Relaxed structures: amorphous Y55Si38Al7 oxynitride with 40% N

A learned potential made each cell by melting and quenching, and DFT then relaxed it at 0 K.

A cell of the glass, with its volume free (Al3N24O35Si16Y23), relaxed in r2SCAN+rVV10:
101
Lattice="11.0531 0 0 0 11.0531 0 0 0 11.0531" pbc="T T T"
Si 8.997 1.221 0.12
O 5.292 2.369 0.145
Si 2.57 5.908 0.091
Si 5.223 4.031 0.282
O 1.042 9.593 0.458
O 3.721 6.959 0.674
Y 10.122 8.66 0.689
O 9.874 6.437 0.797
Si 2.414 3.724 1.028
N 6.373 7.515 1.231
Y 4.165 0.936 1.358
N 1.664 5.21 1.404
Al 7.274 10.64 1.472
N 8.287 1.135 1.647
O 8.948 4.377 1.627
N 1.868 0.714 1.656
N 5.607 4.64 1.82
Al 5.041 6.441 1.882
Si 1.651 10.115 1.876
O 8.291 9.268 2.047
Si 9.537 5.761 2.262
N 2.942 2.866 2.368
O 2.975 9.392 2.421
O 5.775 10.885 2.416
Si 7.319 7.998 2.55
Y 7.512 3.089 2.645
O 0.176 7.853 2.584
O 8.399 6.75 2.927
O 0.363 10.25 2.991
Si 1.832 1.709 3.072
Y 1.754 6.426 3.401
O 10.538 5.504 3.509
Y 9.615 0.638 3.632
O 0.371 2.167 3.633
O 5.521 2.155 3.603
N 4.315 6.676 3.609
Y 4.272 4.198 3.677
Si 5.996 0.576 3.934
Si 0.157 8.837 3.884
N 6.643 8.256 4.097
O 2.581 0.9 4.267
O 8.91 2.9 4.274
N 7.553 0.43 4.468
Y 3.65 9.278 4.511
Si 5.575 7.067 4.733
N 9.788 9.003 4.705
N 2.125 4.836 4.857
N 1.493 8.454 4.863
Y 10.886 3.987 5.13
O 6.499 5.744 5.145
N 4.99 10.913 5.083
Y 8.593 7.049 5.236
O 4.43 3.694 5.801
O 9.791 0.323 5.938
Y 3.868 1.566 5.892
Y 6.759 9.907 6.031
Y 8.19 1.983 6.215
N 5.071 7.785 6.236
Si 2.808 4.264 6.281
Si 9.813 9.7 6.27
N 9.63 5.635 6.568
Si 1.463 8.86 6.552
O 2.809 9.833 6.724
N 2.035 2.797 6.751
Y 0.45 1.245 7.101
Y 5.754 5.118 7.143
N 8.556 8.833 7.06
N 10.069 2.943 7.191
N 0.155 9.667 7.237
O 1.476 7.425 7.361
N 7.436 3.74 7.537
O 7.142 0.549 7.556
Si 9.127 4.354 7.682
N 3.376 5.073 7.691
Si 5.201 7.953 7.906
O 4.386 1.674 8.216
Y 10.289 7.185 8.207
Al 2.566 6.553 8.416
O 5.667 9.458 8.407
O 6.234 6.875 8.615
Y 3.588 10.703 8.633
O 3.805 7.858 8.828
O 1.756 0.932 8.887
Y 2.771 3.113 8.936
Y 6.431 2.305 9.025
Y 7.95 10.097 9.132
N 9.374 5.158 9.224
O 7.998 1.273 9.922
N 1.514 6.133 9.857
O 8.995 8.112 9.883
O 6.236 4.466 10.116
Y 7.727 6.211 10.323
Y 0.757 0.767 10.769
Y 10.752 4.52 10.848
O 3.826 10.581 10.751
O 9.735 10.793 10.828
O 1.553 2.915 10.91
N 3.586 4.404 10.927
Y 4.961 8.724 10.875
O 10.176 2.303 10.993
O 6.698 10.095 10.966

A cell of the glass, with its volume free (Al3N23O35Si16Y22), relaxed in r2SCAN+rVV10:
99
Lattice="10.962 0 0 0 10.962 0 0 0 10.962" pbc="T T T"
O 6.803 1.477 0.109
Si 8.333 0.859 0.381
Si 6.983 9.133 0.436
O 0.268 10.355 0.592
O 1.544 7.73 0.675
O 5.491 9.737 0.745
Y 3.353 9.493 1.021
N 8.094 10.284 1.032
Al 1.003 0.786 1.333
Y 2.552 3.358 1.275
O 9.02 1.877 1.415
Si 10.943 5.1 1.445
O 7.264 7.81 1.412
Y 10.224 8.66 1.409
N 0.144 3.445 1.533
N 2.783 0.766 1.83
O 4.537 4.241 1.841
Y 5.554 6.234 1.922
Y 6.039 0.549 2.093
N 9.513 5.807 2.103
Si 1.921 7.179 2.191
N 1.534 5.506 2.296
N 3.544 7.576 2.424
Si 10.088 2.563 2.498
N 0.129 1.229 2.974
O 7 4.949 3.055
O 0.881 8.031 3.1
N 4.468 10.047 3.134
O 9.504 9.203 3.349
Si 3.522 0.493 3.391
O 4.688 1.7 3.387
Si 8.642 4.961 3.351
O 2.162 3.236 3.625
Y 7.413 8.965 3.637
N 9.237 3.37 3.723
Si 4.313 8.461 3.663
N 7.287 0.281 3.917
Si 1.805 4.826 3.908
O 5.692 7.584 3.856
Y 5.052 3.767 3.955
Al 1.342 1.781 4.279
Y 9.583 0.29 4.36
O 3.276 5.33 4.425
N 2.612 0.575 4.833
O 8.882 5.804 4.789
Y 10.454 7.659 4.836
O 0.636 5.102 4.969
O 3.698 8.61 5.205
Si 6.835 0.707 5.493
O 0.342 2.168 5.673
O 5.626 4.885 5.731
N 8.19 8.437 5.687
N 10.486 9.872 5.846
N 6.011 2.219 5.896
Y 9.849 3.924 5.93
O 5.641 10.417 6.001
O 1.379 7.562 6.093
Y 1.635 9.76 6.231
Y 3.219 6.467 6.28
Y 7.223 6.522 6.263
N 8.135 0.37 6.525
Si 4.752 9.084 6.515
Si 8.93 9.719 6.553
Y 4.14 1.179 6.664
Si 6.258 3.734 6.767
O 7.827 4.17 6.866
N 5.28 7.584 6.996
Al 1.056 2.302 7.311
N 3.636 9.855 7.535
N 2.83 2.848 7.599
O 1.236 0.675 8.02
O 10.798 3.365 7.987
N 5.39 4.122 8.228
N 9.009 9.556 8.218
O 2.993 5.566 8.367
O 7.935 6.809 8.439
Si 3.668 4.056 8.486
O 1.391 8.826 8.575
Y 7.145 0.129 8.677
O 5.128 1.087 8.703
Si 2.957 9.227 8.936
Y 5.534 7.006 9.136
Si 8.505 8.241 9.107
Y 10.837 10.365 9.352
Y 2.97 1.409 9.507
Y 1.043 6.853 9.679
N 6.969 8.809 9.746
O 3.662 8.009 9.756
O 9.091 0.941 9.887
Y 10.298 3.163 10.138
O 3.614 3.534 10.122
O 2.75 10.349 10.09
N 9.776 7.923 10.21
Y 6.119 3.557 10.341
O 8.248 3.923 10.284
N 10.922 5.313 10.709
O 1.217 1.827 10.799
O 6.183 5.735 10.842
Y 8.553 5.98 10.888

A cell of the glass, with its volume free (Al3N24O35Si16Y23), relaxed in r2SCAN+rVV10:
101
Lattice="11.1237 0 0 0 11.1237 0 0 0 11.1237" pbc="T T T"
N 9.949 3.162 0.083
N 4.19 1.499 0.343
O 8.886 10.566 0.336
Si 10.686 4.653 0.463
Si 5.573 0.417 0.617
Y 5.222 3.743 0.728
Si 10.833 1.918 0.992
O 1.74 7.314 0.969
Y 4.035 8.869 0.984
N 7.015 1.283 1.064
O 3.302 4.478 1.454
O 10.288 8.107 1.489
Y 8.166 8.451 1.575
Si 8.326 0.352 1.672
O 2.277 10.083 1.659
O 9.657 1.267 2.046
O 4.939 10.736 1.964
N 0.933 2.223 2.126
O 10.695 4.922 2.076
Y 2.848 0.941 2.187
N 6.356 4.533 2.342
N 5.025 7.398 2.321
Y 0.789 8.882 2.6
Y 1.621 4.324 2.825
Si 6.093 6.155 2.795
O 7.652 6.772 2.842
N 8.044 10.397 2.924
Y 6.138 0.229 3.728
O 4.368 1.827 3.69
Y 9.205 5.532 3.807
Y 10.991 1.226 4.121
O 11.025 10.122 4.238
Y 5.773 3.664 4.267
O 1.782 7.951 4.287
O 5.519 5.853 4.419
Y 4.019 7.526 4.426
N 2.017 0.937 4.643
O 2.856 3.7 4.625
N 0.414 5.499 4.735
Si 3.188 2.103 4.889
Y 8.787 9.7 5.029
O 6.718 1.854 5.134
O 7.764 4.43 5.095
O 10.431 3.187 5.196
Si 1.271 6.817 5.402
N 8.799 7.326 5.354
N 6.507 10.212 5.533
O 3.821 9.645 5.671
O 2.761 6.263 5.814
Si 11.088 4.456 6.019
Y 1.599 10.184 5.98
N 9.469 0.484 6.128
O 5.411 7.735 6.053
Y 8.483 2.602 6.187
O 3.995 2.255 6.311
Y 6.908 6.243 6.258
Si 5.336 9.307 6.331
N 0.308 7.575 6.567
Si 9.814 7.018 6.673
O 9.852 5.258 6.854
Y 5.561 0.851 6.966
Y 3.225 4.463 7.03
O 1.018 3.989 7.184
Si 10.191 0.678 7.636
N 5.54 4.585 7.626
N 0.722 0.525 7.848
O 7.059 2.167 7.902
O 1.767 9.076 7.944
N 5.566 9.784 7.936
O 9.773 2.253 8.196
N 9.4 7.69 8.196
Al 0.131 8.164 8.436
N 3.574 6.256 8.541
N 6.598 6.903 8.476
Si 6.354 3.506 8.581
Si 5.228 5.972 8.819
Al 2.72 7.819 8.775
N 3.899 0.488 8.858
Y 7.462 8.997 9.024
O 9.252 11.013 8.973
Y 0.644 2.804 9.132
O 2.874 2.988 9.326
Si 4.685 10.132 9.342
O 7.608 4.014 9.512
O 1.178 7.079 9.509
Y 8.407 6.125 9.613
Y 1.795 10.636 9.562
O 5.447 2.69 9.676
Si 3.979 1.875 9.798
N 3.528 9.006 9.918
Y 8.403 2.003 10.04
N 11.03 9.204 10.097
O 5.129 5.383 10.392
Si 10.162 10.596 10.387
N 5.856 10.325 10.589
N 0.027 0.822 10.799
Y 2.751 5.697 10.798
O 7.837 7.824 10.759
O 1.023 4.384 10.876
O 10.213 6.064 10.903
Al 0.194 7.584 11.113

A cell of the glass, with its volume free (Al3N23O36Si15Y24), relaxed in r2SCAN+rVV10:
101
Lattice="10.9479 0 0 0 10.9479 0 0 0 10.9479" pbc="T T T"
Si 2.765 7.146 0.11
O 3.018 10.415 0.082
N 9.945 6.609 0.18
O 6.665 7.567 0.216
Y 10.572 2.45 0.311
O 5.749 0.484 0.389
O 1.713 5.7 0.358
O 9.783 9.555 0.59
O 0.904 0.629 0.946
Al 4.241 2.535 0.896
O 3.82 4.274 0.935
O 8.758 1.053 1.17
Si 2.325 0.052 1.516
O 5.913 2.732 1.519
N 3.616 7.452 1.511
O 7.344 9.787 1.644
Si 8.844 10.399 1.624
Y 9.056 5.16 1.74
O 6.774 5.515 1.89
Y 10.836 8.055 1.909
N 3.379 1.308 2.091
N 10.689 3.577 2.315
Y 6.87 7.74 2.528
N 1.988 9.63 2.525
Y 5.817 0.489 2.587
Y 2.571 5.471 2.58
Si 3.392 8.616 2.8
O 8.972 7.188 2.891
O 0.728 6.514 3.064
Y 9.073 1.997 3.224
N 4.806 9.485 3.182
N 9.521 10.474 3.187
Y 6.144 3.922 3.401
O 2.196 3.329 3.612
Si 3.203 1.946 3.702
O 7.086 1.881 3.829
Si 0.516 3.419 3.836
O 8.409 4.253 3.881
O 4.389 5.313 4.001
O 3.164 7.557 4.11
Y 0.64 10.604 4.225
N 4.64 2.388 4.379
N 10.876 1.947 4.466
O 2.438 0.833 4.612
N 7.083 10.123 4.56
N 5.913 7.6 4.748
Y 10.132 6.594 4.843
Si 5.611 9.331 4.751
Si 8.749 10.144 4.769
Si 4.428 6.755 4.861
O 0.382 4.563 5.025
N 9.772 8.873 5.358
Al 8.254 4.33 5.638
Y 6.239 1.394 5.81
N 9.041 0.553 5.877
Si 10.225 1.799 6.031
Y 4.17 4.036 6.11
N 4.883 10.202 6.078
N 6.525 3.999 6.239
O 1.026 10.001 6.306
N 4.293 6.322 6.465
O 0.674 7.359 6.509
O 9.296 3.107 6.584
N 8.808 5.793 6.573
Y 2.763 0.387 6.73
Si 10.876 8.823 6.667
Y 6.556 6.665 6.886
N 0.66 1.911 7.017
O 4.381 2.105 7.189
Y 0.315 4.41 7.309
O 2.519 4.563 7.566
Si 4.703 9.545 7.645
Y 2.573 6.947 7.708
O 3.153 9.028 7.759
O 5.828 8.481 8.144
Y 8.648 10.917 8.148
O 10.247 9.086 8.192
Y 7.682 3.962 8.318
O 6.985 1.588 8.419
Si 0.54 1.725 8.675
Al 5.16 1.955 8.763
N 4.595 10.884 8.788
O 1.865 0.541 8.94
O 0.695 5.963 8.9
O 7.103 5.951 9.032
N 10.163 0.925 9.382
N 0.748 3.193 9.473
O 5.845 3.552 9.557
O 7.767 9.691 9.613
Si 3.342 0.501 9.785
Y 2.681 4.166 9.752
Y 8.409 7.608 9.782
O 3.699 6.497 9.85
N 3.736 2.093 10.113
Y 0.44 10.038 10.076
Si 0.476 6.517 10.393
Y 5.848 9.504 10.468
N 1.368 8.009 10.593
Y 7.208 2.004 10.822
O 8.646 3.654 10.925
Y 5.713 5.547 10.878

A cell of the glass, with its volume free (Al3N23O35Si16Y22), relaxed in r2SCAN+rVV10:
99
Lattice="10.8717 0 0 0 10.8717 0 0 0 10.8717" pbc="T T T"
Si 4.736 1.83 0.075
Y 1.264 3.872 0.152
O 9.205 8.468 0.187
O 8.401 0.325 0.303
O 3.376 2.742 0.347
Y 8.674 6.311 0.529
O 5.854 3.035 0.582
O 4.583 5.942 0.611
Y 2.469 7.003 0.574
Y 2.829 10.292 0.556
O 1.266 8.775 0.819
N 0.77 0.949 0.874
N 6.711 7.487 1.018
N 5.002 0.518 1.101
Y 6.969 9.643 1.346
Y 7.971 2.508 1.352
Y 10.47 9.865 1.545
O 2.186 5.085 1.808
Si 5.292 6.941 1.765
N 10.391 3.225 1.915
N 4.067 8.149 1.929
Y 4.198 4.156 2.076
Si 0.445 1.805 2.345
N 7.957 4.628 2.277
O 10.223 5.952 2.603
Si 5.437 0.819 2.703
Si 9.565 4.437 2.807
O 8.665 9.369 2.922
O 2.786 10.406 2.866
N 7.083 1.464 3.083
N 5.462 5.917 3.117
Si 3.955 9.276 3.182
O 10.446 0.7 3.281
N 1.747 2.236 3.43
N 5.45 10.14 3.412
N 4.76 2.156 3.562
Si 6.957 5.239 3.576
Y 1.302 4.549 3.82
O 0.626 8.841 3.786
Y 9.472 7.589 3.886
Si 3.245 2.482 4.401
Si 6.336 2.468 4.386
O 9.835 4.047 4.373
N 3.364 4.185 4.43
O 7.855 6.319 4.462
Y 8.213 10.802 4.599
Y 1.38 0.28 4.676
Si 1.804 8.205 4.721
N 3.446 8.596 4.694
N 6.68 4.061 4.774
O 1.625 6.587 4.871
Y 4.088 6.21 5.093
Y 4.961 10.71 5.61
N 3.216 1.322 5.669
N 6.607 1.437 5.743
O 6.996 9.42 5.653
O 10.107 7.472 5.942
Al 10.076 3.572 6.035
O 0.887 4.059 6.193
O 1.378 8.94 6.215
O 5.711 6.921 6.298
N 9.738 10.176 6.416
Y 7.351 5.504 6.53
O 0.778 1.104 6.743
Si 10.633 8.812 6.697
N 9.197 2.092 6.771
Al 6.321 8.462 6.906
O 9.49 4.97 7.046
Y 0.699 6.039 6.994
Si 7.485 1.924 7.099
Si 10.166 0.739 7.258
O 2.885 6.372 7.256
O 7.079 3.443 7.622
N 5.067 9.73 7.718
Y 2.603 1.963 7.813
O 3.683 3.841 8.164
O 7.389 7.806 8.165
O 10.851 8.27 8.227
Y 2.789 9.177 8.204
N 7.392 0.646 8.347
Si 3.415 5.405 8.474
O 4.957 5.841 8.781
Si 5.824 10.842 8.866
N 9.983 0.451 8.999
Y 9.41 4.06 9.029
Y 8.906 9.077 9.064
N 2.168 0.102 9.227
N 4.97 1.402 9.321
O 0.705 2.703 9.254
Y 5.88 3.92 9.38
O 2.273 5.544 9.641
Si 8.495 0.984 9.661
O 7.652 5.272 9.743
Y 5.673 7.599 9.82
Al 0.702 0.995 9.884
O 8.284 2.548 10.029
O 3.549 8.351 9.984
O 6.413 9.763 10.009
O 10.427 5.224 10.454

A cell of the glass, with its volume free (Al3N24O35Si16Y23), relaxed in r2SCAN+rVV10:
101
Lattice="11.0095 0 0 0 11.0095 0 0 0 11.0095" pbc="T T T"
O 0.289 1.044 0.04
N 6.819 4.06 0.037
Y 5.13 8.695 0.189
O 1.207 4.615 0.407
Si 2.235 9.16 0.417
N 2.783 7.543 0.737
Si 7.787 10.165 0.743
O 8.45 0.644 0.837
N 10.708 6.75 0.768
Al 8.981 7.334 0.803
O 9.117 9.196 0.828
N 5.497 6.549 0.889
O 9.826 4.012 0.98
Al 3.673 6.056 1.144
Si 10.935 5.194 1.307
Y 4.626 3.224 1.63
N 6.546 9.742 1.767
N 1.442 9.783 1.805
O 2.881 1.942 1.933
Y 10.5 11.003 1.96
O 6.436 2.119 2.088
Y 7.892 3.881 2.085
N 8.038 6.374 2.157
Si 6.357 6.388 2.385
O 3.184 5.081 2.532
Y 1.424 7.471 2.695
O 5.894 4.831 2.873
O 0.292 5.23 2.925
Si 6.035 9.084 3.198
Y 2.617 0.071 3.299
O 0.71 1.229 3.391
Y 1.567 3.458 3.44
N 5.535 7.5 3.375
O 10.492 8.051 3.39
O 4.58 10.03 3.488
Y 6.027 0.786 3.723
O 8.874 3.915 4.016
Y 9.093 6.357 4.17
O 4.084 1.767 4.351
N 9.5 10.523 4.398
Y 4.26 5.68 4.479
N 2.857 7.534 4.516
N 6.78 9.664 4.611
Si 10.426 9.064 4.674
O 7.138 5.924 5.125
O 0.088 3.132 5.297
N 2.798 4.037 5.268
N 0.949 9.496 5.321
Si 8.261 9.715 5.438
Y 0.032 0.838 5.466
Si 9.558 3.693 5.46
Y 4.741 8.683 5.512
N 9.204 8.255 5.601
O 6.513 1.318 5.724
Si 3.475 2.518 5.726
Si 1.906 8.102 5.816
O 9.854 5.185 6.071
N 2.277 1.425 6.351
N 8.667 2.621 6.442
O 0.902 6.9 6.358
Si 6.658 5.948 6.646
N 5.099 6.652 6.639
Al 6.615 2.758 6.802
O 4.714 2.906 6.793
Y 1.286 4.758 6.947
Si 6.558 0.26 7.016
N 7.919 10.307 7.032
N 3.027 8.393 7.106
O 5.183 10.4 7.099
O 6.822 4.417 7.28
Y 9.999 7.087 7.359
O 7.762 6.708 7.63
N 10.803 1.31 7.84
Si 1.556 1.622 7.876
Si 9.334 2.136 7.879
Si 3.952 7.066 7.897
O 6.579 1.48 8.164
N 2.868 5.845 8.39
Y 3.566 9.979 8.5
Y 7.579 8.635 8.737
O 9.743 8.771 8.705
O 1.897 0.302 8.834
N 1.897 3.013 8.774
Y 4.037 3.913 8.819
O 10.671 5.352 8.819
O 4.778 8.097 9.025
O 5.734 5.565 9.207
N 8.835 2.734 9.333
Y 8.081 5.03 9.27
Y 10.859 10.448 9.435
Y 1.22 6.578 10.047
O 1.284 8.899 10.061
Y 10.964 3.148 10.169
O 8.051 7.055 10.316
O 6.98 10.116 10.284
Y 6.907 1.825 10.438
O 4.618 2.167 10.478
Si 5.711 5.294 10.777
Y 2.655 1.222 10.877
N 3.518 10.169 10.887
O 4.088 4.732 11.004
